Relaxed structures from a DFT study of interstitial H in amorphous InGaZnO4 (cooled at 270 K/ps)

They can include metastable forms and reference structures, such as a clean host or a free molecule. Learned potentials proposed many of the starting structures, and made any amorphous part.

A periodic cell (Ga24HIn24O96Zn24, charge +1), relaxed in r2SCAN:
169
Lattice="13.0094 0 0 0 13.0094 0 0 0 13.0094" pbc="T T T"
Zn 0.564 6.548 -0.001
Ga 3.766 0.767 0.055
O 7.318 2.591 0.096
O 6.825 10.229 0.053
O 8.866 7.955 0.238
Ga 8.211 11.438 0.346
O 3.312 2.525 0.481
O 11.84 3.614 0.541
O 3.268 6.002 0.583
Zn 3.803 8.142 0.603
O 12.758 10.03 0.722
In 5.34 5.632 0.819
O 11.744 12.605 0.943
O 8.435 0.063 1.189
O 7.416 5.416 1.186
Zn 10.645 7.413 1.203
O 5.553 7.612 1.461
In 7.319 8.819 1.514
O 4.257 12.845 1.544
In 10.902 10.711 1.692
Ga 10.884 4.212 1.92
O 1.41 12.278 1.852
O 0.858 6.969 1.953
O 8.706 10.447 2.04
In 7.315 3.438 2.138
O 10.073 5.834 2.112
Zn 0.376 8.872 2.124
O 3.605 9.237 2.163
O 5.059 4.087 2.251
O 9.486 3.035 2.427
In 2.97 11.158 2.419
O 1.124 2.014 2.489
In 3.104 2.915 2.465
Zn 2.591 6.093 2.469
O 11.236 8.698 2.527
In 12.81 0.308 2.707
Zn 7.91 0.28 3.014
O 6.691 1.802 3.138
Zn 8.557 6.096 3.188
Ga 4.83 8.367 3.337
In 5.143 0.45 3.35
O 12.117 4.457 3.407
O 2.059 4.442 3.482
O 6.575 8.934 3.47
O 1.274 9.942 3.499
O 11.426 11.638 3.549
Zn 0.133 6.239 3.607
Ga 0.386 3.159 3.691
O 4.124 6.634 3.659
Zn 7.565 10.54 3.815
Ga 10.06 2.155 3.948
Zn 5.423 5.096 3.923
O 6.601 12.139 3.867
O 11.861 1.771 3.987
O 7.373 4.82 3.961
O 3.649 1.812 4.205
O 3.741 11.988 4.156
O 9.29 0.558 4.313
O 8.991 7.693 4.306
Ga 10.778 8.258 4.283
O 0.648 12.841 4.711
Zn 2.444 0.348 4.846
O 11.709 6.715 4.801
Ga 2.158 8.962 4.806
O 1.472 7.263 4.907
Ga 10.161 12.064 4.864
O 4.022 9.101 4.979
In 12.931 10.928 5.064
Zn 10.855 5.05 5.173
O 8.922 10.75 5.207
O 9.809 3.349 5.322
O 1.016 2.651 5.401
Zn 3.141 6.242 5.418
O 11.795 9.287 5.378
O 4.619 4.544 5.572
In 3.052 3.249 5.687
Zn 8.065 4.17 5.701
Zn 12.521 0.991 5.817
Ga 8.262 7.31 5.978
In 4.253 11.103 5.975
O 1.554 10.103 6.161
O 6.488 6.951 6.303
Zn 12.807 7.753 6.299
O 11.306 12.411 6.274
O 9.169 5.769 6.433
O 2.055 4.963 6.606
O 6.175 10.351 6.607
O 3.11 12.792 6.597
Ga 8.023 10.444 6.778
O 11.632 4.547 6.954
Zn 10.498 2.838 7.146
O 6.957 3.549 7.124
O 4.02 6.809 7.148
In 5.197 8.506 7.149
In 0.473 3.715 7.181
O 8.394 8.676 7.248
In 5.661 5.209 7.309
O 12.312 1.972 7.503
O 11.33 7.736 7.568
O 2.699 2.339 7.723
O 3.694 9.982 7.693
O 9.422 1.483 7.923
O 1.131 7.84 7.871
Zn 10.207 12.725 7.876
Ga 1.725 9.592 7.983
Ga 2.576 0.509 8.141
In 10.595 5.946 8.103
O 8.717 11.477 8.12
In 2.379 6.277 8.324
O 12.974 10.358 8.428
In 7.652 2.246 8.562
O 4.298 4.658 8.934
Zn 11.806 8.884 8.921
O 9.602 4.065 9.025
O 1.278 4.466 9.076
O 6.91 5.834 9.135
In 7.761 7.934 9.09
O 1 0.267 9.189
Ga 2.946 3.466 9.159
O 6.686 0.549 9.255
O 5.694 8.284 9.339
Zn 12.188 1.48 9.369
O 3.682 12.858 9.422
Zn 3.905 10.848 9.453
H 10.272 3.694 9.641
Ga 12.93 11.755 9.555
O 11.281 12.73 9.606
O 9.35 6.762 9.655
O 2.277 9.847 9.818
O 11.88 5.861 9.928
In 7.689 11.72 9.867
Ga 8.3 4.966 10.091
O 3.139 6.772 10.242
Ga 5.23 0.168 10.293
In 5.168 6.21 10.335
O 7.264 3.337 10.355
O 7.993 9.596 10.447
O 5.607 11.287 10.397
O 11.995 3.074 10.486
Ga 0.048 4.603 10.496
O 11.089 8.654 10.742
O 2.672 2.702 10.762
Ga 2.577 8.414 10.931
Zn 1.63 1.085 10.996
Ga 10.734 6.705 11.093
In 6.009 9.316 11.349
O 12.721 11.191 11.302
Ga 6.108 2.928 11.748
O 9.206 5.384 11.705
Zn 9.467 9.264 11.677
O 8.15 12.603 11.696
O 5.144 1.278 11.758
O 6.52 7.008 11.824
In 10.976 12.545 11.827
O 12.863 0.945 11.883
O 5.045 4.481 11.928
O 4.068 8.906 11.917
O 1.007 4.936 12.005
Zn 12.585 9.186 11.966
O 10.129 1.466 12.059
O 1.208 8.154 12.074
O 2.499 12.82 12.157
Ga 11.735 2.409 12.259
In 2.895 4.196 12.297
Ga 8.449 1.185 12.743
Ga 8.051 6.348 12.732
O 11.645 6.921 12.69
O 9.946 10.857 12.676
In 0.674 12.008 12.997

A periodic cell (Ga24HIn24O96Zn24, charge +1), relaxed in HSE06:
169
Lattice="13.0094 0 0 0 13.0094 0 0 0 13.0094" pbc="T T T"
O 6.829 10.23 0.034
In 0.678 12.007 0.007
Ga 3.764 0.782 0.071
O 7.322 2.582 0.084
O 8.843 7.951 0.242
Ga 8.207 11.447 0.335
O 3.295 2.534 0.501
O 11.813 3.604 0.543
O 3.276 5.99 0.573
Zn 3.855 8.17 0.592
O 12.741 10.031 0.72
In 5.324 5.611 0.835
O 11.762 12.601 0.96
O 7.389 5.381 1.14
O 8.43 0.065 1.176
Zn 10.624 7.4 1.2
O 5.572 7.594 1.439
In 7.308 8.836 1.493
O 4.245 12.865 1.563
In 10.897 10.716 1.689
Ga 10.878 4.206 1.929
O 0.856 6.969 1.948
O 1.402 12.239 1.872
O 8.707 10.451 2.018
In 7.323 3.437 2.126
O 10.059 5.823 2.119
Zn 0.363 8.87 2.119
O 3.647 9.269 2.148
O 5.044 4.08 2.259
O 9.485 3.037 2.447
In 2.989 11.167 2.434
O 1.13 1.994 2.512
In 3.094 2.917 2.482
Zn 2.596 6.098 2.452
O 11.218 8.7 2.52
In 12.821 0.299 2.721
Zn 7.909 0.301 3.003
O 6.678 1.812 3.115
Zn 8.567 6.097 3.223
Ga 4.833 8.373 3.335
In 5.145 0.46 3.356
O 12.114 4.437 3.413
O 6.576 8.94 3.438
O 2.038 4.448 3.452
O 1.286 9.92 3.497
Zn 0.15 6.215 3.604
O 4.136 6.639 3.645
O 11.424 11.628 3.552
Ga 0.389 3.147 3.699
Zn 7.561 10.55 3.802
O 6.599 12.152 3.84
Zn 5.42 5.078 3.926
O 11.869 1.759 3.993
Ga 10.072 2.155 3.959
O 7.375 4.811 3.951
O 3.647 1.816 4.216
O 3.751 11.991 4.167
O 9.302 0.555 4.291
O 9 7.688 4.333
Ga 10.785 8.25 4.275
O 0.646 12.823 4.724
O 11.722 6.715 4.787
Ga 2.161 8.948 4.811
Zn 2.447 0.336 4.865
O 1.489 7.25 4.901
Ga 10.159 12.062 4.866
O 4.019 9.107 4.965
In 12.944 10.905 5.025
Zn 10.869 5.051 5.19
O 8.902 10.768 5.212
O 9.817 3.341 5.336
O 1.034 2.66 5.408
Zn 3.15 6.229 5.411
O 11.793 9.29 5.364
O 4.614 4.537 5.579
In 3.067 3.23 5.719
Zn 8.07 4.166 5.702
Zn 12.506 0.972 5.826
Ga 8.274 7.311 6.004
In 4.255 11.092 5.975
O 1.535 10.081 6.158
O 6.502 6.949 6.333
Zn 12.805 7.758 6.296
O 11.275 12.425 6.282
O 9.181 5.768 6.438
O 2.071 4.943 6.619
O 6.167 10.34 6.597
O 3.116 12.775 6.613
Ga 8.013 10.447 6.781
O 11.644 4.561 6.967
O 6.952 3.555 7.129
O 4.029 6.809 7.139
Zn 10.492 2.848 7.166
In 0.471 3.724 7.171
In 5.203 8.502 7.162
In 5.659 5.211 7.312
O 8.387 8.683 7.263
O 12.314 1.989 7.5
O 11.338 7.734 7.574
O 2.738 2.329 7.735
O 3.694 9.973 7.676
O 9.402 1.5 7.948
O 1.149 7.826 7.856
Zn 10.183 12.736 7.89
Ga 1.721 9.579 7.98
In 10.604 5.954 8.11
O 8.685 11.489 8.126
Ga 2.591 0.505 8.151
In 2.394 6.276 8.312
O 12.982 10.353 8.454
In 7.623 2.24 8.558
O 4.297 4.663 8.932
Zn 11.785 8.895 8.923
O 9.617 4.081 9.034
O 1.277 4.465 9.066
O 6.905 5.835 9.141
In 7.763 7.934 9.099
O 1.008 0.27 9.192
Ga 2.943 3.474 9.16
O 6.665 0.554 9.256
O 5.709 8.291 9.322
Zn 12.19 1.481 9.364
Zn 3.906 10.846 9.436
O 3.681 12.852 9.437
O 9.351 6.77 9.64
Ga 12.938 11.762 9.561
O 11.291 12.729 9.612
H 10.279 3.715 9.652
O 2.289 9.832 9.801
O 11.871 5.852 9.937
In 7.673 11.726 9.87
Ga 8.297 4.966 10.08
O 3.157 6.783 10.217
Ga 5.226 0.165 10.307
O 7.263 3.336 10.346
In 5.171 6.212 10.332
O 7.988 9.603 10.44
O 5.607 11.286 10.39
O 12.006 3.072 10.492
Ga 0.053 4.603 10.492
O 11.079 8.655 10.749
O 2.664 2.717 10.763
Ga 2.583 8.411 10.922
Zn 1.629 1.087 11.01
Ga 10.727 6.704 11.092
In 6.013 9.318 11.332
O 12.741 11.209 11.312
Ga 6.112 2.933 11.745
O 9.185 5.412 11.689
Zn 9.461 9.282 11.677
O 8.105 12.607 11.691
O 5.133 1.286 11.762
O 6.521 7.033 11.785
In 11.011 12.55 11.838
O 12.856 0.948 11.895
O 5.043 4.479 11.93
O 4.077 8.911 11.895
O 1.02 4.938 11.993
O 1.204 8.152 12.047
Zn 12.588 9.192 11.961
O 10.132 1.443 12.059
O 2.487 12.837 12.19
Ga 11.725 2.408 12.256
In 2.894 4.189 12.306
Ga 8.445 1.175 12.729
Ga 8.021 6.357 12.719
O 11.633 6.922 12.687
O 9.946 10.886 12.664
Zn 0.558 6.553 12.996

A periodic cell (Ga24HIn24O96Zn24, charge +1), relaxed in r2SCAN:
169
Lattice="13.0094 0 0 0 13.0094 0 0 0 13.0094" pbc="T T T"
In 0.673 11.978 0.047
Ga 3.783 0.743 0.052
O 7.323 2.588 0.113
O 6.836 10.234 0.061
O 8.868 7.94 0.219
Ga 8.22 11.439 0.35
O 3.278 2.494 0.488
O 11.855 3.644 0.53
O 3.271 6.039 0.569
Zn 3.833 8.164 0.571
O 12.75 10.018 0.722
In 5.331 5.629 0.838
O 11.727 12.565 1.002
O 7.403 5.403 1.137
O 8.451 0.057 1.204
Zn 10.633 7.378 1.192
O 5.559 7.62 1.438
In 7.338 8.802 1.503
O 4.267 12.833 1.549
In 10.887 10.673 1.711
Ga 10.885 4.177 1.927
O 0.854 6.951 1.934
O 1.418 12.286 1.893
O 8.71 10.433 2.042
In 7.328 3.444 2.143
O 10.069 5.803 2.094
Zn 0.36 8.841 2.113
O 3.609 9.234 2.154
O 5.035 4.079 2.253
In 2.991 11.159 2.412
O 1.107 2.002 2.506
In 3.086 2.905 2.474
O 9.493 3.016 2.468
Zn 2.594 6.09 2.456
O 11.246 8.666 2.521
In 12.796 0.301 2.737
Zn 7.908 0.295 3.018
O 6.681 1.808 3.136
Zn 8.59 6.087 3.213
Ga 4.841 8.358 3.317
In 5.14 0.453 3.365
O 12.103 4.429 3.418
O 2.037 4.444 3.469
O 6.58 8.925 3.459
O 1.262 9.921 3.46
Zn 0.137 6.194 3.585
O 4.129 6.632 3.633
O 11.421 11.594 3.56
Ga 0.374 3.139 3.717
Zn 7.557 10.539 3.789
O 6.6 12.138 3.847
O 7.379 4.815 3.941
Zn 5.433 5.093 3.921
O 11.853 1.757 4.023
Ga 10.051 2.158 4.019
O 3.638 1.806 4.217
O 3.726 11.995 4.162
O 9.287 0.542 4.322
O 8.996 7.729 4.263
Ga 10.797 8.235 4.282
Ga 2.157 8.921 4.732
O 0.63 12.827 4.727
O 11.716 6.684 4.781
Ga 10.146 12.037 4.843
Zn 2.422 0.35 4.854
O 1.474 7.234 4.887
O 4.017 9.086 4.961
In 12.931 10.903 5.041
Zn 10.853 5.017 5.192
O 8.893 10.743 5.204
O 1.025 2.632 5.416
O 9.804 3.316 5.409
Zn 3.146 6.222 5.403
O 11.821 9.249 5.396
O 4.587 4.572 5.555
In 3.051 3.248 5.696
Zn 8.067 4.169 5.726
Zn 12.508 0.983 5.848
Ga 8.246 7.325 5.927
In 4.164 11.064 5.972
O 1.621 10.123 6.074
O 6.472 6.944 6.228
O 11.31 12.367 6.249
O 9.177 5.796 6.321
Zn 12.782 7.664 6.299
O 2.051 4.952 6.606
O 6.109 10.372 6.622
O 3.05 12.756 6.618
Ga 7.964 10.445 6.758
O 6.848 3.512 7.047
O 11.665 4.542 6.954
O 4.025 6.814 7.127
In 5.22 8.488 7.127
In 0.479 3.697 7.204
O 8.338 8.677 7.215
In 5.657 5.221 7.3
Zn 10.479 2.905 7.365
O 12.349 1.934 7.552
O 11.34 7.649 7.595
O 3.649 9.923 7.739
Zn 10.148 12.684 7.734
O 2.689 2.336 7.752
O 1.153 7.828 7.853
Ga 1.731 9.56 7.851
O 9.42 1.422 7.964
In 10.518 5.863 8.108
O 8.703 11.444 8.098
Ga 2.605 0.516 8.169
In 2.404 6.266 8.322
O 0.035 10.338 8.433
In 7.714 2.381 8.554
O 9.365 4.092 8.737
O 4.245 4.716 8.949
Zn 11.811 8.877 8.881
O 1.3 4.49 9.084
O 6.878 5.873 9.109
In 7.762 7.956 9.088
Ga 2.939 3.473 9.183
O 1.078 0.123 9.293
O 6.775 0.625 9.291
O 5.702 8.354 9.316
Zn 12.402 1.335 9.377
Zn 4.024 10.89 9.382
O 3.779 12.879 9.383
O 9.342 6.796 9.652
O 10.884 0.026 9.76
H 10.197 0.723 9.755
Ga 0.71 11.334 9.803
O 11.836 5.782 9.946
O 2.22 10.114 9.888
In 7.738 11.765 9.867
Ga 8.346 4.947 10.008
O 3.174 6.957 10.174
Ga 5.304 0.223 10.286
In 5.168 6.253 10.323
O 7.225 3.39 10.37
O 8.008 9.629 10.438
O 5.658 11.328 10.39
O 12.274 2.926 10.535
Ga 0.057 4.58 10.5
O 11.082 8.657 10.702
O 2.689 2.694 10.782
Ga 2.577 8.537 10.938
Zn 1.612 1.141 11.119
Ga 10.719 6.688 11.078
In 6.031 9.35 11.341
O 12.717 11.202 11.308
O 9.209 5.395 11.67
Zn 9.472 9.261 11.657
O 8.181 12.614 11.716
O 5.151 1.294 11.774
Ga 6.117 2.952 11.766
O 6.511 7.066 11.797
O 5.032 4.5 11.943
O 4.059 9.033 11.916
In 11.002 12.54 11.916
O 12.891 0.876 12.016
O 1.052 4.983 11.98
O 1.199 8.209 12.034
Zn 12.49 9.112 12.018
O 10.162 1.482 12.128
O 2.506 12.781 12.162
Ga 11.784 2.4 12.276
In 2.904 4.189 12.323
Ga 8.033 6.344 12.684
O 11.67 7.005 12.661
O 9.959 10.836 12.686
Ga 8.469 1.196 12.77
Zn 0.594 6.571 12.984

A periodic cell (Ga24HIn24O96Zn24, charge +1), relaxed in HSE06:
169
Lattice="13.0094 0 0 0 13.0094 0 0 0 13.0094" pbc="T T T"
O 6.84 10.237 0.041
Ga 3.781 0.761 0.068
O 7.329 2.58 0.103
In 0.674 11.978 0.061
O 8.844 7.936 0.224
Ga 8.219 11.447 0.339
O 3.262 2.506 0.506
O 11.829 3.632 0.53
O 3.277 6.029 0.561
Zn 3.874 8.186 0.562
O 12.733 10.02 0.72
In 5.314 5.611 0.853
O 11.741 12.56 1.018
O 7.373 5.366 1.09
O 8.445 0.059 1.191
Zn 10.613 7.367 1.189
O 5.575 7.604 1.42
In 7.326 8.819 1.482
O 4.255 12.856 1.568
In 10.883 10.677 1.707
Ga 10.88 4.173 1.935
O 0.852 6.951 1.929
O 1.409 12.244 1.908
O 8.71 10.437 2.02
In 7.338 3.445 2.131
O 10.055 5.794 2.099
Zn 0.348 8.839 2.107
O 3.647 9.265 2.14
O 5.016 4.076 2.261
Zn 2.599 6.097 2.443
In 3.011 11.17 2.423
O 1.115 1.982 2.527
In 3.077 2.909 2.489
O 9.494 3.019 2.486
O 11.228 8.668 2.514
In 12.807 0.291 2.747
Zn 7.906 0.318 3.007
O 6.667 1.821 3.112
Zn 8.606 6.089 3.252
Ga 4.843 8.364 3.313
In 5.141 0.466 3.37
O 2.015 4.45 3.44
O 12.1 4.408 3.423
O 6.58 8.934 3.426
O 1.272 9.899 3.458
Zn 0.155 6.169 3.583
O 4.141 6.638 3.623
O 11.418 11.582 3.562
Ga 0.377 3.127 3.722
Zn 7.551 10.552 3.775
O 6.597 12.154 3.823
O 7.382 4.807 3.931
Zn 5.431 5.073 3.925
O 11.861 1.744 4.024
Ga 10.063 2.156 4.026
O 3.638 1.812 4.226
O 3.735 11.998 4.171
O 9.299 0.539 4.3
O 9.005 7.727 4.292
Ga 10.805 8.228 4.275
Ga 2.161 8.909 4.736
O 0.627 12.809 4.736
O 11.729 6.684 4.768
Ga 10.143 12.033 4.842
Zn 2.424 0.34 4.87
O 1.492 7.222 4.881
O 4.014 9.092 4.948
In 12.945 10.88 5.002
Zn 10.868 5.016 5.21
O 8.87 10.762 5.206
O 1.043 2.641 5.42
O 9.814 3.304 5.421
Zn 3.156 6.211 5.4
O 11.82 9.252 5.384
O 4.587 4.562 5.565
In 3.067 3.23 5.726
Zn 8.076 4.165 5.727
Zn 12.492 0.964 5.854
Ga 8.259 7.327 5.954
In 4.165 11.054 5.969
O 1.607 10.106 6.069
O 9.189 5.794 6.32
O 6.488 6.946 6.263
Zn 12.779 7.666 6.297
O 11.277 12.382 6.256
O 2.068 4.933 6.617
O 6.099 10.358 6.609
O 3.059 12.742 6.631
Ga 7.952 10.445 6.758
O 11.676 4.554 6.968
O 6.852 3.523 7.06
O 4.035 6.814 7.122
In 5.223 8.484 7.14
In 0.479 3.703 7.192
O 8.337 8.685 7.23
In 5.657 5.224 7.305
Zn 10.472 2.914 7.383
O 12.353 1.948 7.546
O 11.351 7.64 7.605
O 3.646 9.921 7.727
Zn 10.113 12.696 7.739
O 2.723 2.327 7.761
O 1.174 7.819 7.839
Ga 1.729 9.553 7.846
O 9.411 1.438 8.01
In 10.525 5.865 8.117
O 8.666 11.458 8.098
Ga 2.619 0.513 8.175
In 2.417 6.264 8.312
O 0.046 10.327 8.452
In 7.697 2.382 8.561
O 9.364 4.112 8.734
O 4.242 4.722 8.948
Zn 11.796 8.883 8.886
O 1.298 4.49 9.072
O 6.868 5.879 9.116
In 7.762 7.959 9.096
Ga 2.936 3.48 9.183
O 1.087 0.121 9.294
O 6.758 0.634 9.297
O 5.715 8.365 9.301
Zn 12.398 1.332 9.365
Zn 4.024 10.894 9.371
O 3.78 12.879 9.395
O 9.341 6.805 9.638
O 10.893 0.024 9.771
H 10.206 0.715 9.77
Ga 0.724 11.333 9.807
O 2.227 10.111 9.881
In 7.721 11.774 9.867
Ga 8.34 4.955 9.999
O 11.824 5.764 9.96
O 3.188 6.968 10.151
Ga 5.3 0.225 10.301
In 5.167 6.258 10.321
O 7.223 3.395 10.366
O 8.003 9.637 10.43
O 5.658 11.33 10.384
O 12.295 2.916 10.543
Ga 0.063 4.576 10.497
O 11.072 8.656 10.709
O 2.679 2.708 10.782
Ga 2.581 8.535 10.93
Zn 1.611 1.141 11.13
Ga 10.711 6.685 11.079
In 6.035 9.356 11.325
O 12.743 11.213 11.317
O 9.188 5.423 11.655
Zn 9.465 9.278 11.653
O 8.146 12.617 11.709
O 5.141 1.304 11.779
Ga 6.121 2.961 11.767
O 6.51 7.088 11.762
O 5.027 4.498 11.945
O 4.068 9.032 11.895
In 11.032 12.542 11.925
O 12.887 0.873 12.031
O 1.063 4.982 11.97
O 1.199 8.205 12.012
Zn 12.493 9.106 12.019
O 10.165 1.459 12.127
O 2.499 12.797 12.194
Ga 11.778 2.395 12.274
In 2.904 4.184 12.328
Ga 8.004 6.352 12.673
O 11.66 7.008 12.659
O 9.96 10.861 12.675
Ga 8.466 1.186 12.757
Zn 0.591 6.571 12.974

A periodic cell (Ga24HIn24O96Zn24, charge +1), relaxed in r2SCAN:
169
Lattice="13.0094 0 0 0 13.0094 0 0 0 13.0094" pbc="T T T"
Zn 0.584 6.553 0.017
O 6.871 10.221 0.006
Ga 3.797 0.747 0.061
O 7.339 2.577 0.121
O 8.876 7.932 0.201
Ga 8.251 11.425 0.353
O 3.314 2.503 0.489
O 11.887 3.592 0.604
O 3.266 6.003 0.596
Zn 3.793 8.142 0.584
O 12.782 10.011 0.729
In 5.331 5.622 0.843
O 11.74 12.571 0.973
O 7.402 5.394 1.124
O 8.455 0.05 1.202
Zn 10.639 7.393 1.2
O 5.548 7.613 1.429
In 7.321 8.786 1.469
O 4.28 12.844 1.563
In 10.924 10.68 1.696
Ga 10.886 4.199 1.946
O 1.422 12.278 1.86
O 0.867 6.958 1.971
O 8.716 10.414 2.018
In 7.334 3.457 2.148
O 10.06 5.82 2.118
Zn 0.393 8.859 2.132
O 3.604 9.241 2.15
O 5.05 4.077 2.265
In 2.984 11.161 2.426
O 1.132 1.999 2.516
In 3.107 2.903 2.472
O 9.491 3.026 2.458
Zn 2.594 6.08 2.482
O 11.246 8.679 2.527
In 12.808 0.296 2.711
Zn 7.924 0.311 3.018
O 6.697 1.818 3.145
Zn 8.601 6.113 3.259
Ga 4.824 8.377 3.325
In 5.158 0.457 3.375
O 12.116 4.45 3.431
O 6.57 8.945 3.429
O 2.062 4.426 3.503
O 1.274 9.934 3.51
Zn 0.128 6.227 3.613
O 4.128 6.644 3.648
O 11.435 11.604 3.557
Ga 0.382 3.15 3.704
Zn 7.572 10.555 3.724
Zn 5.422 5.097 3.923
O 6.629 12.156 3.879
O 11.856 1.766 3.991
Ga 10.055 2.166 4.002
O 7.372 4.843 3.951
O 3.658 1.823 4.225
O 3.741 12.002 4.163
O 9.301 0.551 4.328
O 8.99 7.757 4.307
Ga 10.794 8.268 4.291
O 0.648 12.836 4.704
Zn 2.434 0.372 4.832
O 11.698 6.71 4.787
Ga 2.141 8.939 4.811
O 1.461 7.245 4.929
Ga 10.172 12.056 4.851
O 4.005 9.094 4.976
In 12.942 10.922 5.082
Zn 10.855 5.038 5.19
O 8.916 10.748 5.162
O 0.999 2.631 5.424
O 9.792 3.346 5.372
Zn 3.141 6.236 5.42
O 11.814 9.273 5.41
O 4.585 4.594 5.566
In 3.036 3.27 5.689
Zn 8.05 4.179 5.723
Zn 12.537 1.021 5.803
Ga 8.281 7.354 5.985
In 4.138 11.082 5.988
O 1.593 10.119 6.167
O 11.354 12.367 6.246
Zn 12.779 7.692 6.317
O 9.166 5.796 6.355
O 6.512 7.009 6.362
O 2.03 4.958 6.613
O 6.106 10.368 6.588
Ga 7.927 10.414 6.646
O 3.052 12.797 6.599
O 11.655 4.54 6.94
O 6.854 3.515 7.056
In 0.46 3.688 7.213
O 4.009 6.817 7.15
In 5.168 8.519 7.174
Zn 10.406 2.887 7.293
In 5.658 5.226 7.312
O 8.426 8.75 7.259
O 12.239 1.939 7.533
O 11.311 7.633 7.583
H 8.235 12.614 7.642
O 9.28 1.332 7.73
O 2.657 2.351 7.734
O 3.677 9.985 7.74
O 1.112 7.845 7.9
O 8.509 11.717 7.94
Zn 10.487 12.871 7.874
Ga 1.712 9.594 7.998
Ga 2.563 0.524 8.148
In 10.533 5.837 8.123
In 2.372 6.275 8.328
O 12.949 10.339 8.428
In 7.719 2.38 8.566
O 9.379 4.027 8.746
O 4.282 4.667 8.938
Zn 11.838 8.791 8.909
O 1.286 4.477 9.09
O 6.894 5.837 9.127
In 7.753 7.913 9.071
O 1.014 0.242 9.224
Ga 2.941 3.47 9.173
O 6.758 0.592 9.274
O 5.71 8.328 9.332
Zn 12.291 1.493 9.421
O 3.714 12.895 9.398
Zn 3.88 10.887 9.493
Ga 12.962 11.712 9.59
O 11.319 12.73 9.63
O 9.343 6.772 9.656
O 2.242 9.892 9.842
O 11.857 5.811 9.938
In 7.671 11.747 9.94
Ga 8.366 4.918 10.016
O 3.165 6.814 10.225
Ga 5.256 0.224 10.264
In 5.178 6.193 10.342
O 7.243 3.36 10.383
O 8.042 9.665 10.364
O 5.606 11.325 10.409
Ga 0.067 4.609 10.522
O 12.207 2.999 10.586
O 11.108 8.624 10.736
O 2.693 2.691 10.774
Ga 2.584 8.44 10.932
Zn 1.653 1.083 11.046
Ga 10.731 6.67 11.103
In 6.018 9.315 11.32
O 12.716 11.165 11.325
Zn 9.482 9.253 11.644
O 9.226 5.364 11.673
O 8.25 12.615 11.713
O 5.166 1.283 11.766
Ga 6.127 2.936 11.778
O 6.548 7.062 11.772
O 5.049 4.489 11.948
O 4.073 8.947 11.914
In 10.991 12.535 11.868
O 12.914 0.878 11.973
O 1.042 4.962 12.017
Zn 12.582 9.152 11.98
O 10.19 1.469 12.111
O 1.232 8.158 12.09
O 2.542 12.785 12.159
Ga 11.812 2.384 12.319
In 2.906 4.183 12.313
Ga 8.049 6.328 12.677
O 11.662 6.917 12.695
O 9.972 10.822 12.678
Ga 8.503 1.202 12.779
In 0.699 11.98 13.007
